Relaxed structures from a DFT study of the aqueous oxidation of the Si-H bond of Si-H at a corner of a ten-atom cage cut from silicon and capped with H, as on a (111) face (a cluster model of silicon) by HO2⁻; 3 further explicit waters, multistep oxidation

They can include metastable forms and fragments. Learned potentials proposed many of the starting structures.

The products' complex (23 H, 5 O and 10 Si atoms, charge -1, singlet), relaxed in B3LYP-D4 in a continuum of water:
38
pbc="F F F"
Si -0.73 -2.339 -2.856
Si -0.047 -2.992 -0.708
Si 2.297 -2.979 -0.628
Si 3.095 -0.817 -1.068
Si 2.389 -0.174 -3.211
Si 0.045 -0.17 -3.303
Si -0.797 1.309 -1.685
Si -0.138 0.727 0.505
H 1.273 4.064 1.406
Si -0.896 -1.479 0.877
Si 2.221 0.669 0.528
O -0.729 1.761 1.607
O -0.826 0.883 4.099
O 0.354 4.187 1.685
O -3.558 0.377 3.647
O -3.343 2.167 1.48
H -0.196 -3.29 -3.871
H -2.217 -2.373 -2.946
H -0.543 -4.372 -0.428
H 2.846 -3.936 -1.63
H 2.76 -3.423 0.717
H 4.587 -0.818 -1.016
H 2.911 1.185 -3.53
H 2.936 -1.116 -4.228
H -0.397 0.244 -4.668
H -0.332 2.689 -2.014
H -2.287 1.326 -1.783
H -0.496 -1.946 2.237
H -2.387 -1.527 0.828
H 2.769 2.034 0.269
H 2.714 0.262 1.877
H -0.736 1.217 3.155
H -0.286 0.079 4.132
H -0.044 3.268 1.651
H -2.614 0.465 3.906
H -3.621 0.965 2.861
H -2.347 2.035 1.49
H -3.63 1.836 0.616

The reactants' complex (23 H, 5 O and 10 Si atoms, charge -1, singlet), relaxed in B3LYP-D4 in a continuum of water:
38
pbc="F F F"
Si -2.153 -0.937 -1.871
Si -1.895 1.36 -1.462
Si -0.788 2.343 -3.284
Si 1.323 1.355 -3.557
Si 1.047 -0.94 -3.966
Si -0.053 -1.945 -2.152
Si 1.245 -1.634 -0.223
Si 1.476 0.656 0.226
H 2.299 0.846 1.456
Si -0.622 1.676 0.485
Si 2.576 1.652 -1.594
O -0.197 -0.8 3.619
O 0.739 -1.877 3.941
O -1.658 -0.63 5.817
O -2.201 -1.937 2.344
O 1.054 1.439 4.193
H -2.978 -1.144 -3.094
H -2.865 -1.576 -0.728
H -3.237 1.991 -1.293
H -0.634 3.806 -3.05
H -1.594 2.162 -4.524
H 2.031 1.988 -4.707
H 0.252 -1.137 -5.211
H 2.376 -1.582 -4.167
H -0.225 -3.403 -2.414
H 0.618 -2.332 0.935
H 2.593 -2.233 -0.433
H -0.429 3.135 0.717
H -1.347 1.116 1.656
H 2.763 3.108 -1.336
H 3.924 1.042 -1.763
H 1.04 -2.168 3.063
H -2.321 -1.332 5.748
H -1.108 -0.713 4.978
H -1.947 -2.01 1.413
H -1.413 -1.503 2.797
H 1.709 1.584 3.496
H 0.598 0.574 3.943

An intermediate (23 H, 5 O and 10 Si atoms, charge -1, singlet), relaxed in B3LYP-D4 in a continuum of water:
38
pbc="F F F"
Si -0.536 -3.629 -0.767
Si -1.246 -3.297 1.442
Si 0.726 -3.005 2.674
Si 1.68 -0.967 2.016
Si 2.25 -1.069 -0.256
Si 0.364 -1.606 -1.54
Si -1.294 0.056 -1.399
Si -1.518 0.946 0.762
H -2.862 1.506 1.112
Si -2.482 -1.291 1.552
Si 0.159 0.781 2.416
O -0.846 2.638 0.367
O -1.739 3.393 -0.51
O -0.549 3.809 -2.937
O 1.793 2.359 -2.955
O 1.736 3.063 -0.347
H -1.682 -4.009 -1.644
H 0.468 -4.728 -0.865
H -1.942 -4.533 1.922
H 0.439 -2.949 4.137
H 1.688 -4.126 2.462
H 2.921 -0.714 2.811
H 3.301 -2.108 -0.459
H 2.832 0.23 -0.698
H 0.788 -1.758 -2.966
H -2.574 -0.594 -1.816
H -0.99 1.06 -2.46
H -2.935 -1.234 2.988
H -3.759 -1.612 0.821
H 0.976 2.015 2.636
H -0.506 0.502 3.723
H -1.228 3.476 -1.358
H 0.284 3.284 -3.035
H -0.27 4.735 -3.001
H 1.609 1.413 -3.053
H 1.858 2.512 -1.977
H 2.287 2.556 0.268
H 0.798 2.893 -0.065
